Relaxed surfaces of SbNTi3 (Pm-3m)

Miller indices refer to the conventional cell with roughly a = 4.2 Å. A slab's termination, or an adsorbate's site, needn't be the most stable one. Unless it was free, the lattice is the bulk crystal's, which may come from another functional.

A (100) slab (3 N, 3 Sb and 9 Ti atoms, net moment 5.6 μB), relaxed in r2SCAN with the first 7 atoms held:
15
Lattice="4.2002 0 0 0 4.2002 0 0 0 25.2004" pbc="T T F"
Sb 0 0 6.055
Ti 2.1 2.1 6.252
Ti 2.1 0 8.205
Ti 0 2.1 8.205
N 2.1 2.1 8.207
Sb 0 0 10.3
Ti 2.1 2.1 10.3
Ti 2.1 0 12.442
Ti 0 2.1 12.442
N 2.1 2.1 12.358
Ti 2.1 2.1 14.444
Sb 0 0 14.456
Ti 2.1 0 16.316
Ti 0 2.1 16.316
N 2.1 2.1 16.667

A (100) slab (3 N, 3 Sb and 9 Ti atoms, net moment 6.1 μB), relaxed in r2SCAN with the first 8 atoms held:
15
Lattice="4.2002 0 0 0 4.2002 0 0 0 25.2004" pbc="T T F"
N 2.1 2.1 5.984
Ti 2.1 0 6.323
Ti 0 2.1 6.323
Sb 0 0 8.215
Ti 2.1 2.1 8.222
Ti 2.1 0 10.3
Ti 0 2.1 10.3
N 2.1 2.1 10.3
Sb 0 0 12.406
Ti 2.1 2.1 12.394
Ti 2.1 0 14.495
Ti 0 2.1 14.495
N 2.1 2.1 14.491
Ti 2.1 2.1 16.449
Sb 0 0 16.645

A (100) slab with H added as an adsorbate (1 H, 12 N, 12 Sb and 36 Ti atoms, net moment 17 μB), relaxed in r2SCAN with the first 28 atoms held:
61
Lattice="8.4003 0 0 0 8.4003 0 0 0 25.2004" pbc="T T F"
Sb 0 0 6.055
Sb 4.2 0 6.055
Sb 0 4.2 6.055
Sb 4.2 4.2 6.055
Ti 2.1 2.1 6.252
Ti 6.3 2.1 6.252
Ti 2.1 6.3 6.252
Ti 6.3 6.3 6.252
Ti 2.1 0 8.205
Ti 6.3 0 8.205
Ti 0 2.1 8.205
N 2.1 2.1 8.207
Ti 4.2 2.1 8.205
N 6.3 2.1 8.207
Ti 2.1 4.2 8.205
Ti 6.3 4.2 8.205
Ti 0 6.3 8.205
N 2.1 6.3 8.207
Ti 4.2 6.3 8.205
N 6.3 6.3 8.207
Sb 0 0 10.3
Sb 4.2 0 10.3
Ti 2.1 2.1 10.3
Ti 6.3 2.1 10.3
Sb 0 4.2 10.3
Sb 4.2 4.2 10.3
Ti 2.1 6.3 10.3
Ti 6.3 6.3 10.3
Ti 2.065 0 12.334
Ti 6.336 0 12.334
Ti 0 2.065 12.334
Ti 0 6.336 12.334
N 2.115 2.115 12.373
N 6.285 2.115 12.373
N 2.115 6.285 12.373
N 6.285 6.285 12.373
Ti 4.2 2.053 12.563
Ti 2.053 4.2 12.563
Ti 6.347 4.2 12.563
Ti 4.2 6.347 12.563
Sb 0 0 14.459
Sb 4.2 0 14.492
Ti 1.952 1.952 14.467
Ti 6.448 1.952 14.467
Sb 0 4.2 14.492
Sb 4.2 4.2 14.462
Ti 1.952 6.448 14.467
Ti 6.448 6.448 14.467
Ti 4.2 2.077 16.274
Ti 2.077 4.2 16.274
Ti 6.323 4.2 16.274
Ti 4.2 6.323 16.274
Ti 2.074 0 16.671
Ti 6.326 0 16.671
Ti 0 2.074 16.671
N 2.119 2.119 16.689
N 6.282 2.119 16.689
Ti 0 6.326 16.671
N 2.119 6.282 16.689
N 6.282 6.282 16.689
H 0 0 17.43

A (100) slab (12 N, 12 Sb and 36 Ti atoms, net moment 18.3 μB), relaxed in r2SCAN with the first 28 atoms held:
60
Lattice="8.4003 0 0 0 8.4003 0 0 0 25.2004" pbc="T T F"
Sb 0 0 6.055
Sb 4.2 0 6.055
Sb 0 4.2 6.055
Sb 4.2 4.2 6.055
Ti 2.1 2.1 6.252
Ti 6.3 2.1 6.252
Ti 2.1 6.3 6.252
Ti 6.3 6.3 6.252
Ti 2.1 0 8.205
Ti 6.3 0 8.205
Ti 0 2.1 8.205
N 2.1 2.1 8.207
Ti 4.2 2.1 8.205
N 6.3 2.1 8.207
Ti 2.1 4.2 8.205
Ti 6.3 4.2 8.205
Ti 0 6.3 8.205
N 2.1 6.3 8.207
Ti 4.2 6.3 8.205
N 6.3 6.3 8.207
Sb 0 0 10.3
Sb 4.2 0 10.3
Ti 2.1 2.1 10.3
Ti 6.3 2.1 10.3
Sb 0 4.2 10.3
Sb 4.2 4.2 10.3
Ti 2.1 6.3 10.3
Ti 6.3 6.3 10.3
Ti 2.062 0 12.341
Ti 6.339 0 12.341
Ti 0 2.062 12.341
Ti 0 6.339 12.341
N 2.114 2.114 12.368
N 6.286 2.114 12.368
N 2.114 6.286 12.368
N 6.286 6.286 12.368
Ti 4.2 2.053 12.559
Ti 2.053 4.2 12.559
Ti 6.347 4.2 12.559
Ti 4.2 6.347 12.559
Sb 0 0 14.531
Sb 4.2 0 14.488
Ti 1.959 1.959 14.462
Ti 6.442 1.959 14.462
Sb 0 4.2 14.488
Sb 4.2 4.2 14.454
Ti 1.959 6.442 14.462
Ti 6.442 6.442 14.462
Ti 4.2 2.086 16.269
Ti 2.086 4.2 16.269
Ti 6.314 4.2 16.269
Ti 4.2 6.314 16.269
Ti 2.094 0 16.639
Ti 6.307 0 16.639
Ti 0 2.094 16.639
Ti 0 6.307 16.639
N 2.114 2.114 16.689
N 6.286 2.114 16.689
N 2.114 6.286 16.689
N 6.286 6.286 16.689
